Relaxed structures from a DFT study of the reaction O-H* + AlMe2(OiPr) → O-AlMe(OiPr)* + CH4 (first ligand exchange) on amorphous SiO2 with 4.1 OH per nm²

They can include metastable forms and reference structures, such as a clean host or a free molecule. Learned potentials proposed many of the starting structures, and made any amorphous part.

A slab (AlC4H21O61Si29), relaxed in r2SCAN+rVV10 with the first 34 atoms held:
116
Lattice="12.0481 0 0 -0.1842 12.0409 0 0 0 27.5" pbc="T T F"
H 6.495 8.504 6
H 1.397 2.37 6.221
H 5.891 4.253 6.189
H 11.44 11.547 6.235
O 0.269 11.591 6.618
O 0.771 2.226 6.933
O 8.161 3.645 7.092
H 10.633 4.226 7.212
Si 6.606 3.958 7.436
Si 6.571 8.685 7.449
Si 0.771 0.764 7.654
O 7.192 10.182 7.743
H 2.94 4.14 7.884
Si 9.444 3.98 8.027
O 5.941 2.668 8.148
O 7.549 7.546 8.092
O 5.076 8.57 8.086
O 2.237 0.405 8.21
O 6.488 5.182 8.481
O 9.145 0.083 8.704
O 11.695 0.874 8.784
O 9.067 5.368 8.81
O 3.884 10.753 8.875
O 9.703 2.679 8.951
Si 7.654 6.183 8.968
Si 7.948 10.878 9
Si 3.326 0.06 9.347
Si 10.2 1.178 9.301
Si 4.285 9.267 9.312
O 8.806 9.659 9.647
O 2.968 8.441 9.835
O 6.863 11.426 10.101
O 5.329 9.28 10.562
O 2.308 11.819 10.685
Si 3 4.288 9.332
O 2.985 5.884 9.461
O 4.476 1.165 9.665
Si 5.367 2.522 9.682
O 4.379 3.752 9.985
O 1.799 3.565 10.152
O 7.309 6.447 10.523
Si 2.846 7.017 10.574
O 10.311 1.071 10.904
O 6.502 2.65 10.87
Si 9.226 9.492 11.204
O 1.413 6.792 11.294
O 10.724 9.986 11.456
O 11.728 3.22 11.568
O 4.151 7.014 11.555
Si 1.298 3.288 11.674
O 9.008 7.984 11.714
Si 7.098 11.466 11.707
O 9.036 3.159 11.793
Si 10.441 2.324 11.934
Si 7.651 7.128 11.933
Si 4.948 8.399 11.905
Si 2.022 0.272 12.148
O 7.876 0.858 12.097
Si 7.598 2.438 12.062
O 8.233 10.399 12.096
O 1.969 1.903 12.226
O 0.341 11.781 12.367
O 6.404 8.019 12.489
O 1.686 4.557 12.628
O 5.858 11.198 12.707
Si 1.163 6.101 12.75
O 3.921 9.222 12.835
Si 11.477 10.528 12.778
O 7.952 6.066 13.105
O 11.692 6.15 13.32
O 0.294 9.27 13.286
O 2.764 11.597 13.276
O 10.678 1.765 13.419
O 7.252 2.771 13.639
O 1.965 7.12 13.745
O 10.426 11.125 13.883
Si 3.339 10.234 13.959
Si 1.156 8.404 14.364
Si 5.939 11.193 14.357
Si 10.342 0.596 14.474
H 7.653 4.271 14.638
H 8.026 10.464 14.636
Si 8.201 6.415 14.674
O 8.77 0.754 14.818
O 6.221 0.669 14.859
Si 7.446 1.71 14.939
Si 11.266 6.446 14.896
O 9.707 6.899 14.92
O 2.253 9.467 14.893
O 7.129 10.207 14.882
O 4.563 10.605 14.931
H 7.126 8.351 15.214
O 7.959 4.906 15.327
O 7.141 7.39 15.359
O 0.09 7.758 15.392
O 11.286 0.841 15.762
O 11.562 5.173 15.792
H 11.524 0.096 16.316
O 7.422 2.541 16.27
H 10.837 4.676 16.292
Al 8.075 3.984 16.985
O 9.811 3.901 17.128
H 11.504 2.938 17.708
H 9.576 1.389 17.956
H 5.981 4.945 18.08
C 10.577 3.291 18.174
C 7.043 4.907 18.336
H 7.378 5.941 18.461
C 9.832 2.096 18.746
H 11.429 5.173 18.783
H 8.91 2.415 19.243
C 10.91 4.326 19.233
H 7.118 4.433 19.318
H 10.442 1.582 19.492
H 9.995 4.69 19.708
H 11.553 3.899 20.005

A slab (AlC4H21O61Si29), relaxed in r2SCAN+rVV10 with the first 34 atoms held:
116
Lattice="12.0481 0 0 -0.1842 12.0409 0 0 0 27.5" pbc="T T F"
H 6.495 8.504 6
H 1.397 2.37 6.221
H 5.891 4.253 6.189
H 11.44 11.547 6.236
O 0.269 11.59 6.618
O 0.771 2.226 6.933
O 8.161 3.645 7.092
H 10.634 4.226 7.212
Si 6.606 3.958 7.436
Si 6.571 8.685 7.449
Si 0.771 0.764 7.654
O 7.192 10.182 7.744
H 2.94 4.14 7.884
Si 9.444 3.98 8.027
O 5.941 2.668 8.148
O 7.549 7.546 8.092
O 5.076 8.57 8.086
O 2.237 0.405 8.21
O 6.488 5.182 8.481
O 9.145 0.083 8.704
O 11.695 0.874 8.784
O 9.067 5.368 8.81
O 3.884 10.753 8.875
O 9.703 2.679 8.951
Si 7.654 6.183 8.968
Si 7.948 10.878 9
Si 3.326 0.06 9.346
Si 10.2 1.178 9.301
Si 4.285 9.267 9.312
O 8.806 9.659 9.647
O 2.968 8.441 9.835
O 6.863 11.426 10.101
O 5.329 9.28 10.562
O 2.308 11.819 10.685
Si 2.998 4.286 9.33
O 2.984 5.882 9.457
O 4.476 1.165 9.665
Si 5.365 2.523 9.681
O 4.376 3.752 9.985
O 1.798 3.557 10.147
O 7.306 6.445 10.522
Si 2.847 7.015 10.569
O 10.309 1.072 10.904
O 6.499 2.659 10.868
Si 9.222 9.495 11.208
O 1.41 6.788 11.283
O 10.718 9.982 11.479
O 11.726 3.221 11.563
O 4.149 7.013 11.553
Si 1.296 3.279 11.668
O 9.003 7.985 11.712
Si 7.095 11.47 11.709
O 9.033 3.165 11.788
Si 10.437 2.327 11.928
Si 7.647 7.13 11.93
Si 4.945 8.399 11.905
Si 2.018 0.263 12.15
O 7.872 0.865 12.088
Si 7.596 2.444 12.056
O 8.228 10.402 12.097
O 1.961 1.895 12.228
O 0.341 11.763 12.365
O 6.401 8.018 12.49
O 1.691 4.55 12.619
Si 1.164 6.093 12.736
O 5.857 11.212 12.717
O 3.923 9.22 12.839
Si 11.475 10.521 12.802
O 7.946 6.068 13.102
O 11.69 6.131 13.299
O 0.273 9.252 13.318
O 2.755 11.586 13.279
O 10.668 1.771 13.415
O 7.247 2.778 13.635
O 1.963 7.106 13.736
O 10.445 11.139 13.908
Si 3.331 10.224 13.966
Si 1.151 8.38 14.378
Si 5.928 11.209 14.368
Si 10.337 0.602 14.481
H 7.625 4.282 14.632
Si 8.193 6.426 14.669
O 8.753 0.736 14.782
H 8.016 10.541 14.759
O 6.208 0.688 14.874
Si 7.45 1.712 14.928
Si 11.257 6.407 14.871
O 9.707 6.883 14.917
O 2.256 9.439 14.897
O 7.116 10.227 14.906
O 4.553 10.613 14.934
H 7.14 8.378 15.209
O 7.918 4.92 15.326
O 7.15 7.415 15.356
O 0.101 7.689 15.401
O 11.504 5.076 15.711
O 11.248 0.771 15.8
H 11.249 1.625 16.244
O 7.497 2.542 16.26
H 10.8 4.7 16.324
Al 8 4.03 16.993
O 9.723 4.086 17.3
H 0.134 3.34 17.946
H 5.81 4.893 17.948
C 6.839 4.837 18.314
H 11.541 5.81 18.323
H 11.041 2.069 18.458
C 10.281 4.085 18.626
H 7.142 5.855 18.572
C 11.412 3.073 18.675
H 9.914 6.192 18.913
C 10.741 5.485 18.991
H 6.809 4.268 19.248
H 9.498 3.777 19.333
H 11.875 3.052 19.662
H 11.118 5.511 20.015

A slab (AlC4H21O61Si29), relaxed in r2SCAN+rVV10 with the first 34 atoms held:
116
Lattice="12.0481 0 0 -0.1842 12.0409 0 0 0 27.5" pbc="T T F"
H 6.495 8.504 6
H 1.397 2.37 6.221
H 5.891 4.253 6.189
H 11.44 11.547 6.236
O 0.269 11.59 6.618
O 0.771 2.226 6.933
O 8.161 3.645 7.092
H 10.634 4.226 7.212
Si 6.606 3.958 7.436
Si 6.571 8.685 7.449
Si 0.771 0.764 7.654
O 7.192 10.182 7.744
H 2.94 4.14 7.884
Si 9.444 3.98 8.027
O 5.941 2.668 8.148
O 7.549 7.546 8.092
O 5.076 8.57 8.086
O 2.237 0.405 8.21
O 6.488 5.182 8.481
O 9.145 0.083 8.704
O 11.695 0.874 8.784
O 9.067 5.368 8.81
O 3.884 10.753 8.875
O 9.703 2.679 8.951
Si 7.654 6.183 8.968
Si 7.948 10.878 9
Si 3.326 0.06 9.346
Si 10.2 1.178 9.301
Si 4.285 9.267 9.312
O 8.806 9.659 9.647
O 2.968 8.441 9.835
O 6.863 11.426 10.101
O 5.329 9.28 10.562
O 2.308 11.819 10.685
Si 2.989 4.291 9.33
O 2.977 5.887 9.458
O 4.475 1.166 9.665
Si 5.358 2.527 9.677
O 4.366 3.753 9.982
O 1.785 3.572 10.148
O 7.311 6.451 10.522
Si 2.844 7.018 10.573
O 10.308 1.076 10.903
O 6.492 2.674 10.861
Si 9.224 9.503 11.211
O 1.411 6.792 11.296
O 10.712 10.009 11.488
O 11.723 3.223 11.579
O 4.149 7.013 11.554
Si 1.294 3.29 11.673
O 9.006 7.993 11.717
Si 7.092 11.47 11.708
O 9.027 3.171 11.786
Si 10.43 2.329 11.931
Si 7.654 7.13 11.933
Si 4.948 8.397 11.905
Si 7.588 2.448 12.044
Si 2.025 0.277 12.147
O 7.862 0.872 12.065
O 8.229 10.408 12.101
O 1.974 1.909 12.222
O 0.344 11.79 12.363
O 6.401 8.007 12.498
O 1.69 4.557 12.628
O 5.861 11.202 12.72
Si 1.17 6.101 12.753
O 3.921 9.224 12.831
Si 11.484 10.546 12.805
O 7.971 6.055 13.091
O 11.7 6.137 13.334
O 0.297 9.272 13.286
O 2.768 11.602 13.273
O 10.642 1.773 13.418
O 7.23 2.771 13.625
O 1.968 7.124 13.744
O 10.483 11.156 13.943
Si 3.337 10.236 13.956
Si 1.162 8.413 14.364
Si 5.928 11.189 14.372
Si 10.3 0.613 14.494
H 7.814 4.18 14.571
O 8.696 0.697 14.718
Si 8.259 6.349 14.661
H 8.007 10.484 14.747
O 6.164 0.675 14.867
Si 7.412 1.686 14.906
Si 11.288 6.462 14.905
O 9.732 6.918 14.913
O 2.259 9.469 14.893
O 7.102 10.197 14.916
O 4.554 10.594 14.936
O 8.201 4.79 15.249
H 7.091 8.185 15.29
O 7.148 7.223 15.405
O 0.109 7.762 15.401
O 11.61 5.22 15.841
O 11.094 0.893 15.863
O 7.478 2.509 16.245
H 10.996 4.533 16.219
H 10.851 1.745 16.275
Al 8.366 3.846 16.893
O 10.089 3.426 17.004
H 0.376 2.222 17.733
H 0.557 3.986 17.746
H 6.636 5.289 18.065
C 0.103 3.139 18.259
C 10.645 3.288 18.343
C 7.655 4.97 18.296
H 8.247 5.882 18.425
H 10.211 1.179 18.492
H 10.408 4.206 18.898
C 9.997 2.101 19.037
H 8.912 2.216 19.106
H 0.521 3.083 19.266
H 7.624 4.477 19.271
H 10.384 1.998 20.052
